Relaxed crystal structures

CsGaO2 (I-42d), relaxed in r2SCAN:
{"group": "I-42d", "cell": {"a": 5.922, "c": 8.135}, "sites": [["Ga", "4a", 0, 0, 0], ["Cs", "4b", 0, 0, 0.5], ["O", "8d", 0.0767, 0.25, 0.125]]}
